Relaxed structures from a DFT study of an N dangling bond (backed by two Si) near the interface of SiO2 on Si3N4

They can include metastable forms and reference structures, such as a clean host or a free molecule. Learned potentials proposed many of the starting structures, and made any amorphous part.

A periodic cell (H10N81O75Si97, charge -1), relaxed in HSE06:
263
Lattice="11.3 0 0 0 11.3 0 0.0291 0.0511 25.4063" pbc="T T T"
O 6.29 10.137 0.137
Si 6.865 8.624 0.253
Si 3.218 9.725 0.317
O 10.5 10.589 0.323
O 9.014 5.908 0.357
N 1.789 6.475 0.353
N 10.714 7.87 0.438
Si 9.637 2.269 0.697
O 5.002 5.912 0.788
N 4.192 8.362 0.817
O 11.095 2.959 0.933
N 1.676 9.27 0.878
Si 1.156 2.03 1.065
Si 6.138 4.79 1.093
N 3.775 11.143 1.089
N 8.314 3.122 1.288
Si 3.484 3.837 1.334
Si 5.508 10.916 1.285
Si 10.007 6.617 1.424
N 6.266 1.042 1.599
O 2.559 2.548 1.677
N 5.089 3.513 1.721
N 9.26 0.883 1.807
N 6.627 7.962 1.833
Si 10.614 11.144 1.885
N 11.205 5.515 2.012
Si 1.521 6.138 1.978
Si 7.771 1.62 2.065
N 0.677 0.889 2.213
N 2.715 4.969 2.339
N 7.115 5.284 2.432
Si 5.035 8.42 2.382
Si 1.302 9.203 2.578
Si 5.535 2.158 2.729
Si 8.037 3.888 2.833
N 10.98 9.781 2.846
N 5.202 10.06 2.799
N 9.149 7.115 2.901
Si 3.755 11.029 2.889
Si 7.396 6.917 2.964
H 10.269 9.068 2.957
N 1.479 7.554 3.077
N 7.075 2.55 3.376
Si 10.97 4.623 3.473
H 3.616 6.9 3.474
N 2.38 10.191 3.514
N 4.305 1.27 3.628
N 0.874 3.429 3.738
N 9.493 3.862 3.747
N 4.401 7.493 3.691
Si 0.699 1.7 3.831
Si 2.375 4.241 3.85
H 9.724 1.933 4.162
N 10.451 1.283 4.429
Si 9.647 6.706 4.544
N 11.164 6.012 4.641
N 6.818 7.387 4.58
N 2.413 5.67 4.729
Si 1.341 6.923 4.724
N 1.959 1.149 4.897
N 3.427 3.527 4.991
Si 3.528 1.864 5.103
N 8.432 5.554 5.105
Si 1.881 10.728 5.101
Si 5.239 7.208 5.161
Si 8.978 3.98 5.494
N 0.309 10.43 5.666
Si 10.249 0.338 5.779
N 9.255 7.781 5.848
Si 7.781 6.839 5.919
N 8.088 2.695 5.95
Si 3.31 4.989 5.956
N 4.862 5.672 6.018
N 1.858 7.698 6.211
N 3.058 10.148 6.243
N 8.91 10.681 6.274
H 10.837 5.063 6.381
H 5.54 10.67 6.412
N 5.056 8.281 6.551
N 4.162 1.536 6.686
N 10.167 4.36 6.658
Si 3.35 8.53 6.795
Si 9.28 9.088 6.89
Si 4.276 11.138 6.967
N 10.716 0.857 7.318
N 2.286 5.168 7.37
Si 5.793 5.261 7.425
N 6.992 6.558 7.393
Si 0.336 10.651 7.369
Si 7.492 2.505 7.455
N 6.057 3.549 7.655
Si 1.835 6.789 7.736
N 7.686 9.167 7.742
Si 7.964 10.91 7.738
Si 6.324 8.138 7.841
N 6.782 0.871 7.919
N 10.752 9.289 7.946
N 1.612 0.213 8.144
Si 4.69 2.552 8.083
Si 10.232 3.811 8.23
N 0.577 3.163 8.274
N 3.164 7.695 8.324
Si 0.512 1.502 8.41
N 8.921 2.735 8.541
Si 1.954 4.058 8.623
N 4.208 10.847 8.697
N 4.902 5.546 8.844
N 3.267 3.088 8.878
N 0.59 6.952 8.936
Si 5.667 0.378 9.224
N 8.868 11.173 9.183
Si 0.239 8.606 9.286
Si 4.299 7.017 9.43
Si 2.587 10.975 9.42
N 5.615 8.149 9.458
Si 9.391 1.478 9.581
N 10.213 4.883 9.587
H 5.278 4.986 9.598
N 5.088 1.856 9.713
N 1.69 9.55 9.86
N 11.076 1.267 9.975
H 9.427 4.73 10.2
N 1.711 4.835 10.159
Si 0.246 5.743 10.191
N 6.458 10.654 10.304
Si 3.56 2.294 10.403
N 2.402 0.992 10.668
Si 8.047 11.182 10.667
Si 5.867 9.142 10.831
N 10.907 8.677 10.884
N 8.43 1.572 10.991
N 3.866 6.494 11.028
H 8.796 7.039 11.043
Si 2.929 5.022 11.338
Si 0.65 0.855 11.357
Si 1.173 9.21 11.453
N 3.666 3.475 11.708
N 11.173 6.251 11.838
Si 9.977 7.534 11.759
O 7.04 8.739 11.921
N 4.473 9.169 11.911
N 8.706 10.747 12.226
Si 3.765 7.636 12.306
N 0.946 10.671 12.271
N 2.041 8.018 12.399
Si 9.082 1.157 12.487
N 10.785 1.582 12.596
O 2.241 5.421 12.773
O 5.608 4.736 12.934
Si 1.157 6.616 12.923
Si 7.437 9.935 12.988
N 6.088 11.059 13.036
Si 4.527 3.531 13.241
N 9.618 8.162 13.316
Si 4.614 10.236 13.306
H 10.172 8.991 13.501
O 3.267 11.116 13.519
O 5.414 2.243 13.594
O 8.047 1.625 13.679
N 4.662 7.051 13.748
Si 1.705 10.742 13.785
Si 6.013 5.962 13.905
O 7.461 6.75 13.891
Si 6.512 1.142 13.951
Si 0.117 1.875 14.127
O 1.179 3.082 14.198
O 0.845 6.881 14.508
Si 8.417 7.944 14.509
O 0.938 0.567 14.62
O 3.598 3.729 14.608
N 7.573 9.441 14.641
O 1.516 9.429 14.679
N 4.853 9.544 14.893
O 10.26 2.151 15.2
Si 4.524 7.917 15.235
O 6.204 5.164 15.316
Si 2.245 3.29 15.412
Si 1.538 8.021 15.447
O 6.394 0.531 15.467
Si 6.29 10.191 15.617
O 3.056 7.629 15.823
O 9.114 7.762 15.956
O 2.424 1.88 16.249
O 5.633 7.397 16.328
O 1.533 4.367 16.451
Si 6.336 5.97 16.704
Si 10.251 1.986 16.796
O 10.505 5.796 16.832
O 0.834 8.238 16.878
O 8.763 1.546 17.169
Si 9.302 6.794 17.231
O 6.164 9.965 17.233
O 0.096 0.966 17.278
O 7.827 6.102 17.331
Si 1.701 0.897 17.372
Si 0.216 4.667 17.393
O 10.585 3.367 17.523
O 1.973 10.575 17.488
O 5.484 5.121 17.739
Si 1.226 9.248 18.096
O 4.699 2.792 18.387
Si 7.986 1.784 18.553
O 7.29 3.246 18.598
Si 5.849 10.767 18.61
O 6.85 0.697 18.706
O 2.28 1.567 18.731
Si 5.817 3.911 18.738
O 9.662 7.512 18.653
O 11.1 9.69 18.732
O 4.397 0.162 18.759
O 0.597 5.086 18.89
Si 3.842 1.639 19.136
O 2.103 8.4 19.192
Si 9.984 8.841 19.546
O 9.06 1.49 19.713
O 8.568 9.571 19.777
O 6.047 9.835 19.926
O 5.754 4.634 20.173
O 3.841 6.566 20.212
Si 0.744 4.964 20.492
Si 2.508 7.47 20.479
O 3.929 2.103 20.678
O 1.853 3.809 20.713
O 1.316 6.436 20.91
Si 7.376 9.836 20.859
Si 4.846 5.616 21.082
O 10.609 8.74 21.051
Si 8.978 0.983 21.248
O 10.661 4.537 21.276
Si 3.139 3.241 21.511
O 7.671 11.321 21.493
O 10.242 0.05 21.609
O 2.87 8.45 21.724
O 8.975 2.401 22.031
O 4.004 4.537 21.953
O 5.796 6.538 21.977
O 7.267 8.706 22.01
Si 10.839 9.946 22.146
O 1.117 10.252 22.368
Si 10.049 3.551 22.459
O 2.662 2.465 22.815
Si 6.811 7.4 22.887
O 11.296 2.69 22.991
Si 2.184 9.197 22.976
O 8.089 6.482 23.277
O 10.128 9.454 23.501
Si 1.412 2.947 23.69
O 9.328 4.337 23.675
O 1.456 4.626 23.742
O 1.268 8.143 23.799
O 3.673 6.545 24.016
O 3.217 9.82 24.066
Si 8.333 5.362 24.443
N 6.109 7.783 24.396
Si 2.534 5.508 24.595
H 9.55 1.848 24.725
O 1.507 1.889 24.909
O 6.922 4.768 25.016
Si 4.706 7.16 25.146
Si 9.956 9.269 25.099
O 3.34 4.236 25.19
O 8.434 8.89 25.347
Si 1.069 7.993 25.395

A periodic cell (H21N162O150Si194, charge +1), relaxed in HSE06:
527
Lattice="11.3 11.3 0 -11.3 11.3 0 0.0291 0.0511 25.4063" pbc="T T T"
O 6.308 10.165 0.14
Si -4.43 8.636 0.248
Si 6.868 8.645 0.232
O -4.978 10.164 0.155
Si -8.076 9.744 0.307
Si 3.213 9.75 0.309
O -0.804 10.587 0.322
O 10.495 10.596 0.33
N 1.818 17.799 0.345
O -2.282 5.9 0.366
N 1.805 6.486 0.359
N -0.576 7.875 0.444
O -2.27 17.182 0.366
N -0.576 19.181 0.432
Si -1.668 2.265 0.7
Si -1.648 13.523 0.654
O 4.973 5.957 0.788
N -7.098 8.383 0.815
N 4.198 8.394 0.809
O 5.001 17.232 0.795
N 1.679 9.28 0.889
O -0.227 14.258 0.947
N 1.684 20.584 0.879
O -0.219 2.96 0.958
Si 1.15 2.036 1.064
N -7.511 11.159 1.093
N 3.778 11.162 1.095
Si 1.153 13.346 1.065
Si -5.207 16.131 1.051
Si 6.135 16.108 1.085
N -3.017 14.354 1.179
N -3.001 3.106 1.303
Si 3.478 3.837 1.334
Si -5.784 10.92 1.297
Si 5.511 10.925 1.286
Si 3.488 15.145 1.326
Si -1.285 6.62 1.414
Si -1.27 17.923 1.401
N 6.269 12.348 1.635
N -5.025 12.345 1.66
O -8.744 13.85 1.683
O 2.551 13.865 1.691
N -6.204 14.832 1.728
N 5.094 14.823 1.73
N -4.669 7.976 1.835
N 6.638 7.989 1.826
N 9.264 12.183 1.834
Si -0.663 11.12 1.871
Si 10.622 11.14 1.886
N -2.014 12.181 1.852
N -0.088 5.52 2.013
Si 1.532 6.143 1.977
N -0.059 16.839 1.989
Si 1.557 17.465 1.964
Si -3.513 12.899 2.063
Si 7.777 12.909 2.087
N 0.68 0.893 2.218
N 0.671 12.2 2.222
N 2.722 4.972 2.347
N 2.726 16.277 2.338
N -4.185 5.294 2.434
Si -6.263 8.43 2.378
Si 5.038 8.431 2.369
N -4.182 16.607 2.37
Si 1.314 9.198 2.584
Si -3.265 15.209 2.63
Si 1.313 20.513 2.574
Si -5.754 13.489 2.747
Si 5.521 13.469 2.732
Si -3.263 3.906 2.811
N -6.091 10.067 2.811
N 5.206 10.067 2.803
N -2.145 7.114 2.904
H -1.019 9.059 2.936
N -0.311 9.783 2.866
Si -7.534 11.039 2.888
Si 3.759 11.032 2.887
Si -3.89 18.237 2.926
N -2.136 18.382 2.915
H -1.018 20.366 2.943
N -0.31 21.084 2.856
Si -3.901 6.933 2.955
N 1.485 7.553 3.089
N 1.484 18.863 3.081
N -4.165 13.908 3.398
N 7.076 13.859 3.422
Si -0.287 15.962 3.432
Si -0.315 4.624 3.462
H 3.636 6.899 3.468
N -8.909 10.202 3.511
N 2.386 10.197 3.519
H 3.644 18.182 3.472
N -6.972 12.589 3.64
N 4.3 12.576 3.637
N -1.819 15.22 3.568
N 0.883 3.433 3.747
N -1.804 3.854 3.743
N -6.891 7.5 3.692
N 4.427 7.487 3.682
N 0.869 14.737 3.75
Si 0.716 1.703 3.827
Si 0.705 13.003 3.826
Si 2.387 15.546 3.844
Si 2.385 4.247 3.856
H -1.615 12.836 3.893
H -1.559 1.898 4.093
N -0.83 1.298 4.444
Si -1.645 6.714 4.538
N -0.839 12.615 4.496
N 6.85 7.305 4.574
N -4.469 7.383 4.584
Si -1.6 18.04 4.558
N 2.425 5.675 4.738
N -0.135 6.001 4.65
Si 1.347 6.921 4.732
N 2.432 16.975 4.72
N -0.118 17.283 4.658
Si 1.36 18.223 4.719
N 1.941 12.448 4.915
N -9.329 12.452 4.898
N 3.437 3.531 5
N 3.423 14.825 4.998
N -2.866 5.551 5.111
Si -9.403 10.729 5.095
Si 1.897 10.717 5.106
Si -7.766 13.169 5.104
Si 3.517 13.163 5.107
Si -2.427 15.289 5.144
Si -6.051 7.214 5.159
Si 5.256 7.189 5.153
H 7.413 13.77 5.206
N -2.742 16.866 5.273
Si -2.268 4.021 5.461
N 0.336 10.385 5.689
N 0.327 21.732 5.666
Si -1.012 11.544 5.77
Si 10.282 11.633 5.778
N -2.028 19.125 5.83
Si -3.519 6.839 5.925
N -2.037 7.765 5.86
Si -3.491 18.181 5.944
Si 3.315 4.99 5.966
N 4.882 5.657 6.021
N 8.059 14.016 5.966
Si 3.312 16.295 5.954
N 4.868 16.972 6.018
N 1.864 7.697 6.22
N -8.223 10.149 6.235
H -0.781 13.998 6.248
N -2.851 14.093 6.23
N 1.867 19.009 6.196
N 3.068 10.143 6.252
N -2.378 10.652 6.289
N 8.915 10.711 6.273
H -0.449 5.002 6.367
H -5.735 10.672 6.436
H 5.55 10.666 6.437
N 5.074 8.271 6.536
N -1.473 14.705 6.504
N -6.226 8.282 6.553
N -1.126 4.308 6.658
N -7.112 12.831 6.679
N 4.166 12.83 6.682
Si -7.935 8.53 6.786
Si 3.364 8.517 6.795
Si -2.011 9.056 6.916
Si -1.999 20.422 6.889
Si -7.013 11.13 6.97
Si 4.277 11.132 6.979
N -0.564 0.868 7.315
N -0.58 12.142 7.303
N 2.297 5.17 7.377
N -4.302 6.55 7.401
Si 0.355 10.621 7.395
N 2.273 16.476 7.358
Si -5.486 16.573 7.424
Si 5.785 16.571 7.431
N -4.286 17.868 7.403
Si 0.362 21.962 7.368
Si 7.46 13.798 7.554
N -5.203 14.826 7.594
N 6.045 14.843 7.645
Si 1.844 6.79 7.748
N 7.693 9.175 7.723
Si 7.971 10.914 7.746
Si -3.815 13.78 7.667
Si 1.834 18.108 7.717
Si 6.327 8.15 7.847
N -3.598 9.152 7.773
Si -3.295 10.882 7.784
Si -4.975 8.129 7.86
N -4.479 12.159 7.929
N 6.782 12.182 7.92
N -0.539 20.612 7.939
N -0.547 9.276 7.969
N -9.662 11.524 8.134
Si -6.616 13.837 8.068
Si 4.651 13.852 8.08
Si -1.044 3.799 8.248
N 1.61 11.514 8.161
N 0.517 14.478 8.176
N 0.594 3.166 8.272
N 3.189 7.681 8.323
Si -1.12 15.017 8.27
N 3.171 18.994 8.308
Si 0.536 1.505 8.413
Si 0.504 12.79 8.416
N -2.376 2.723 8.506
Si 1.97 4.063 8.632
Si 1.919 15.369 8.595
N -7.082 10.848 8.697
N 4.203 10.851 8.704
N -2.44 14.025 8.716
N 4.941 5.529 8.849
N 4.886 16.831 8.844
N 0.599 6.942 8.946
N -8.014 14.392 8.871
N 3.204 14.361 8.856
N 0.606 18.299 8.92
N -2.415 11.162 9.238
N 8.87 11.172 9.183
Si -5.634 11.66 9.242
Si 5.651 11.687 9.238
Si 0.242 8.589 9.313
Si 0.248 19.944 9.286
Si 4.32 7.004 9.438
Si -8.705 10.985 9.429
Si 2.586 10.964 9.443
N -1.126 16.286 9.38
Si 4.283 18.307 9.431
N -5.693 8.131 9.466
N 5.627 8.15 9.456
N -1.07 4.859 9.594
Si 9.407 12.766 9.58
H -5.999 16.269 9.612
H 5.264 16.28 9.606
Si -1.906 12.745 9.707
N -6.186 13.163 9.691
N 5.064 13.174 9.697
H -2.031 16.454 9.798
N 1.689 9.541 9.866
N 1.695 20.866 9.858
N -0.211 1.271 9.967
N -0.204 12.613 9.995
N 1.639 16.106 10.131
Si 0.224 17.086 10.13
H -1.91 4.821 10.152
N 1.726 4.824 10.166
Si 0.261 5.73 10.21
N -4.841 10.629 10.305
N 6.459 10.662 10.291
Si -7.72 13.6 10.408
Si 3.532 13.595 10.405
Si -3.259 11.133 10.726
Si 8.046 11.192 10.674
N -8.885 12.306 10.658
N 2.399 12.283 10.677
Si -5.45 9.119 10.849
Si 5.87 9.147 10.837
N -0.388 8.663 10.904
N -0.402 20.01 10.869
N 3.884 6.482 11.027
H -2.491 7.021 11.044
N 8.438 12.887 10.974
N 3.811 17.778 11.009
H -2.524 18.393 10.976
N -2.882 12.82 11.078
Si 2.871 16.311 11.325
Si 0.649 0.869 11.371
Si 2.948 5.012 11.351
Si 0.658 12.142 11.395
Si 1.183 9.192 11.47
Si 1.169 20.523 11.454
N -7.609 14.767 11.707
N 3.627 14.777 11.691
Si -1.352 18.869 11.726
N -0.117 6.236 11.845
Si -1.321 7.515 11.781
N -0.177 17.56 11.769
O -4.275 8.713 11.926
O 7.058 8.753 11.905
N -6.851 9.153 11.907
N 4.477 9.165 11.905
N 8.705 10.768 12.225
Si -7.564 7.617 12.302
Si 3.78 7.626 12.312
N -10.349 10.685 12.265
N -2.597 10.687 12.271
N 0.958 10.656 12.28
N 2.053 7.997 12.393
N 2.009 19.304 12.376
Si 9.079 12.481 12.487
N -0.515 1.6 12.592
Si -2.217 12.393 12.568
N -0.517 12.844 12.621
O 2.164 16.703 12.744
O 2.255 5.407 12.777
Si 1.17 6.599 12.936
O -5.686 16.025 12.936
O 5.591 16.021 12.908
Si 1.101 17.915 12.895
Si -3.885 9.889 13.024
Si 7.444 9.94 12.993
N -5.221 11.028 13.041
N 6.091 11.056 13.021
Si 4.507 14.827 13.233
N -1.696 8.127 13.334
Si -6.704 10.216 13.315
Si 4.619 10.232 13.309
Si -6.756 14.817 13.259
N -1.7 19.471 13.288
O -8.039 11.115 13.514
O 3.271 11.111 13.513
H -1.136 20.292 13.483
H -1.12 8.932 13.553
O -5.868 13.524 13.592
O 5.385 13.527 13.557
N -6.664 7.024 13.726
N 4.67 7.045 13.744
O 8.028 12.949 13.659
Si -9.601 10.745 13.792
Si 1.716 10.726 13.805
O -3.251 12.855 13.75
Si -5.306 5.938 13.898
O -3.858 6.723 13.887
Si 6.499 12.446 13.938
Si -5.278 17.253 13.908
O -3.836 18.049 13.87
Si -4.803 12.401 13.983
Si 0.116 1.885 14.134
O 1.19 3.079 14.195
Si 0.126 13.156 14.152
O 1.191 14.356 14.187
O 0.855 6.867 14.513
Si -2.901 7.904 14.529
O 0.785 18.187 14.473
Si -2.886 19.238 14.504
O 3.607 3.713 14.611
N 7.576 9.44 14.639
O 0.937 11.841 14.638
O -10.378 11.865 14.616
O 3.586 15.032 14.595
N -3.762 9.394 14.667
O 1.535 9.402 14.674
O 1.507 20.715 14.655
N -6.481 9.509 14.891
N 4.858 9.537 14.888
O -1.046 2.162 15.198
Si -6.811 7.879 15.223
Si 4.533 7.909 15.237
O -1.034 13.45 15.21
O 6.175 16.435 15.305
O -5.082 16.459 15.316
Si 2.248 3.282 15.42
Si 2.241 14.582 15.416
Si 1.502 19.307 15.429
Si 1.55 8.002 15.461
O -4.954 11.783 15.487
O 6.388 11.831 15.451
Si -5.051 10.143 15.644
Si 6.291 10.192 15.62
O 3.069 7.611 15.827
O 3.015 18.88 15.786
O -2.178 19.047 15.938
O -2.188 7.737 15.963
O -8.879 13.168 16.246
O -5.696 7.367 16.308
O 5.652 7.394 16.319
O 2.42 13.174 16.252
O 1.522 15.66 16.441
O 1.535 4.361 16.452
Si -4.985 5.944 16.695
Si -4.955 17.264 16.708
Si -1.052 1.98 16.798
O -0.805 5.775 16.841
Si -1.056 13.285 16.81
O -0.788 17.096 16.831
O 0.841 8.224 16.884
O 0.816 19.54 16.863
Si -2.012 6.767 17.24
O 6.161 9.968 17.23
O -2.547 12.843 17.161
O 8.756 12.847 17.162
Si -1.993 18.092 17.228
O 0.089 0.947 17.26
O -3.493 6.081 17.315
O -5.185 9.92 17.253
O 0.09 12.265 17.287
O -3.467 17.4 17.333
Si 0.219 4.656 17.401
Si -9.606 12.187 17.372
Si 1.695 12.193 17.381
Si 0.213 15.962 17.396
O -0.699 3.349 17.538
O -9.324 10.566 17.475
O 1.964 10.57 17.488
O -0.724 14.668 17.532
O -5.819 16.418 17.735
O 5.461 16.407 17.736
Si 1.22 9.244 18.101
Si 1.224 20.544 18.085
O -6.624 14.092 18.386
O 4.692 14.083 18.396
Si -3.333 13.07 18.542
Si 7.979 13.087 18.546
Si -5.476 10.751 18.622
Si 5.844 10.768 18.611
O -4.032 14.529 18.592
O 7.282 14.548 18.591
O -1.635 18.819 18.645
O -1.66 7.494 18.659
O -0.213 9.674 18.725
O -4.456 11.968 18.683
O 6.845 11.997 18.703
O -9.038 12.861 18.733
O 2.274 12.862 18.739
Si -5.499 15.204 18.734
Si 5.808 15.205 18.74
O -0.195 20.994 18.728
O -6.92 11.46 18.773
O 4.389 11.455 18.763
O 0.605 5.089 18.894
O 0.605 16.382 18.891
Si -7.476 12.938 19.14
Si 3.836 12.932 19.144
O 2.101 8.404 19.2
O 2.101 19.69 19.176
Si -1.332 8.829 19.54
Si -1.313 20.148 19.539
O -2.258 12.786 19.705
O 9.054 12.799 19.708
O -2.744 9.567 19.775
O 8.571 9.579 19.772
O -5.271 9.83 19.943
O 6.046 9.832 19.923
O 3.846 6.573 20.221
O -5.555 15.928 20.17
O 5.752 15.934 20.173
O 3.845 17.871 20.216
Si 0.743 4.971 20.496
Si 2.51 7.473 20.482
Si 0.746 16.267 20.492
Si 2.509 18.772 20.47
O 1.844 3.812 20.733
O -7.382 13.403 20.682
O 3.923 13.396 20.687
O 1.845 15.107 20.731
Si 7.378 9.844 20.849
O 1.319 6.44 20.92
Si -3.932 9.838 20.858
O 1.32 17.738 20.913
O -0.703 8.737 21.047
O -0.689 20.051 21.047
Si 4.847 5.613 21.081
Si 4.848 16.916 21.081
Si -2.333 12.282 21.238
Si 8.971 12.292 21.239
O -0.643 4.548 21.282
O -0.641 15.845 21.28
Si 3.138 3.244 21.514
O -3.636 11.321 21.494
O 7.67 11.325 21.491
Si 3.14 14.54 21.512
O -1.066 11.354 21.607
O 10.241 11.366 21.608
O 2.874 8.456 21.729
O 2.869 19.762 21.713
O -2.334 2.408 22.03
O 4.003 4.541 21.961
O -5.501 6.531 21.987
O 5.807 6.524 21.985
O -4.029 8.711 22.016
O 7.271 8.713 22.005
O -2.328 13.7 22.026
O 4.002 15.84 21.957
Si -0.469 9.948 22.128
Si -0.459 21.262 22.131
O -10.183 10.271 22.368
O 1.107 10.258 22.364
Si -1.259 14.853 22.446
Si -1.258 3.556 22.45
O -8.635 13.772 22.827
O 2.664 13.772 22.826
Si -4.487 7.405 22.879
Si 6.816 7.41 22.871
O -0.015 2.694 22.997
Si -9.112 9.215 22.959
Si 2.181 9.212 22.965
O -0.016 13.999 23.006
O -3.207 6.494 23.289
O -3.198 17.809 23.291
O -1.172 9.456 23.496
O -1.166 20.769 23.496
Si 1.404 2.949 23.682
O -1.974 4.332 23.684
Si 1.408 14.256 23.682
O -1.989 15.624 23.677
O 1.451 4.626 23.765
O 1.273 8.157 23.806
O 1.453 15.933 23.757
O 1.275 19.459 23.793
O 3.666 6.56 24.005
O 3.687 17.853 24.008
O -8.081 9.834 24.062
O 3.206 9.843 24.066
Si -2.963 5.366 24.437
N -5.186 7.798 24.397
N 6.107 7.803 24.386
Si -2.965 16.671 24.43
Si 2.54 5.513 24.589
Si 2.548 16.817 24.58
H -1.758 1.836 24.734
H -1.685 13.034 24.708
O 1.494 1.898 24.913
O 1.498 13.204 24.916
O -4.373 4.772 25.026
O -4.392 16.1 25.006
Si -6.589 7.176 25.138
Si 4.694 7.195 25.121
Si -1.341 9.261 25.082
Si -1.34 20.58 25.083
O 3.361 4.252 25.195
O 3.355 15.546 25.187
Si 1.079 8 25.395
O -2.856 8.886 25.364
O 8.443 8.888 25.352
Si 1.082 19.309 25.382
